Relaxed structures: LaGaO3/K0.5Ag0.5NbO3 on LaGaO3(001)

Each layer is strained to the substrate's lattice, and an alloy is one ordered cell. In a superlattice, the layers' middles were held while the interfaces relaxed.

Bulk K0.5Ag0.5NbO3, strained in its (001) plane, started from a⁻a⁻c⁺ tilts (K0.5Ag0.5NbO3), relaxed in r2SCAN:
{"group": "Cmcm", "cell": {"a": 7.791, "b": 7.791, "c": 8.009}, "sites": [["Ag", "4c", 0, 0.496, 0.25], ["K", "4c", 0, 0.0057, 0.75], ["Nb", "8d", 0.25, 0.25, 0], ["O", "8e", 0.2221, 0, 0], ["O", "8f", 0, 0.2777, 0.527], ["O", "8g", 0.2246, 0.2565, 0.25]]}

Bulk K0.5Ag0.5NbO3, strained in its (001) plane, started from a⁻a⁻c⁻ tilts (K0.5Ag0.5NbO3), relaxed in r2SCAN:
{"group": "P2/c", "cell": {"a": 5.509, "b": 5.509, "c": 8.036, "beta": 90.0}, "sites": [["Ag", "2f", 0.5, 0.0001, 0.25], ["K", "2e", 0, 0.5, 0.25], ["Nb", "2a", 0, 0, 0], ["Nb", "2b", 0.5, 0.5, 0], ["O", "2e", 0, 0.0004, 0.25], ["O", "2f", 0.5, 0.4994, 0.25], ["O", "4g", 0.2196, 0.2803, 0.9998], ["O", "4g", 0.2812, 0.2188, 0.5003]]}

A superlattice of the two layers (6 Ag, 13 Ga, 5 K, 13 La, 11 Nb and 72 O atoms), relaxed in r2SCAN:
120
Lattice="5.509 0 0 0 5.509 0 0 0 47.3353" pbc="T T T"
Nb 5.493 0.012 0.136
Ga 2.754 2.755 0.053
O 4.279 3.999 0.185
O 0.162 0.193 2.013
O 2.497 2.671 2.012
Ag 5.497 2.741 1.961
K 2.786 5.452 1.954
O 4.273 4.013 3.769
Nb 2.703 2.683 3.927
O 3.978 1.251 3.958
O 1.548 4.346 4.014
Nb 5.501 5.428 4.076
O 1.182 1.57 4.259
K 2.723 0.029 6.01
Ag 5.427 2.734 6.016
O 2.931 2.857 6.021
O 5.381 5.331 6.012
O 1.225 1.53 7.793
Nb 0 0 8.009
O 3.978 1.224 8.009
Nb 2.755 2.755 8.009
O 1.531 4.285 8.009
O 4.284 3.979 8.225
O 0.104 0.176 10.011
O 2.579 2.65 10.011
Ag 0.022 2.733 10.011
K 2.786 5.478 10.011
O 4.284 3.979 11.797
Nb 0 0 12.013
O 3.978 1.224 12.013
Nb 2.755 2.755 12.013
O 1.531 4.285 12.013
O 1.225 1.53 12.229
K 2.723 0.031 14.015
Ag 5.487 2.776 14.015
O 2.93 2.859 14.015
O 5.405 5.333 14.015
O 1.201 1.557 15.778
O 3.984 1.253 16.034
Nb 2.75 2.688 16.01
O 1.538 4.313 16.019
Nb 0.018 5.438 16.016
O 4.258 4.014 16.237
O 0.127 0.201 18.025
O 2.529 2.645 18.02
Ag 0.066 2.703 17.993
K 2.795 5.46 18.004
O 4.402 3.864 19.688
Nb 0.019 0.051 20.034
Nb 2.841 2.807 20.02
O 3.884 1.073 20.054
O 1.653 4.335 20.153
O 1.265 1.478 20.329
O 5.255 5.297 21.949
O 3.072 2.858 21.95
La 2.745 0.085 22.223
Ag 0.006 2.802 22.23
O 1.299 1.463 23.662
O 1.556 4.301 23.86
Ga 2.747 2.766 23.98
Ga 0.015 5.481 23.978
O 3.991 1.228 24.154
O 4.2 4.065 24.307
O 0.346 0.115 25.924
O 2.398 2.713 25.927
La 5.489 2.65 25.862
La 2.777 5.415 25.957
O 4.011 1.247 27.619
O 4.284 3.988 27.561
Ga 0.001 0.01 27.866
Ga 2.767 2.752 27.867
O 1.529 4.279 28.115
O 1.257 1.511 28.175
La 2.726 0.119 29.815
O 3.134 2.725 29.817
La 0.032 2.873 29.796
O 5.137 5.443 29.814
O 1.244 1.514 31.472
O 1.511 4.268 31.472
Ga 0 0 31.759
Ga 2.755 2.755 31.759
O 3.998 1.241 32.047
O 4.265 3.995 32.047
O 0.379 0.049 33.706
La 5.478 2.637 33.706
O 2.375 2.804 33.706
La 2.785 5.391 33.706
O 3.998 1.241 35.366
O 4.265 3.995 35.366
Ga 0 0 35.653
Ga 2.755 2.755 35.653
O 1.244 1.514 35.941
O 1.511 4.268 35.941
La 2.724 0.118 37.6
O 3.134 2.705 37.6
La 0.031 2.872 37.6
O 5.13 5.46 37.6
O 1.244 1.513 39.251
O 1.514 4.268 39.275
Ga -0.001 0.001 39.537
Ga 2.758 2.749 39.541
O 3.999 1.237 39.825
O 4.267 3.992 39.836
O 0.373 0.071 41.478
La 5.486 2.633 41.484
O 2.385 2.768 41.486
La 2.786 5.387 41.479
O 4.265 3.99 43.126
O 3.995 1.225 43.2
Ga 2.746 2.749 43.433
Ga 0.009 5.491 43.41
O 1.243 1.498 43.728
O 1.506 4.26 43.658
La 2.743 0.069 45.333
O 3.094 2.812 45.363
La 5.506 2.831 45.378
O 5.194 5.391 45.365
O 1.336 1.42 46.972
O 1.476 4.217 47.064
O 4.059 1.284 47.308
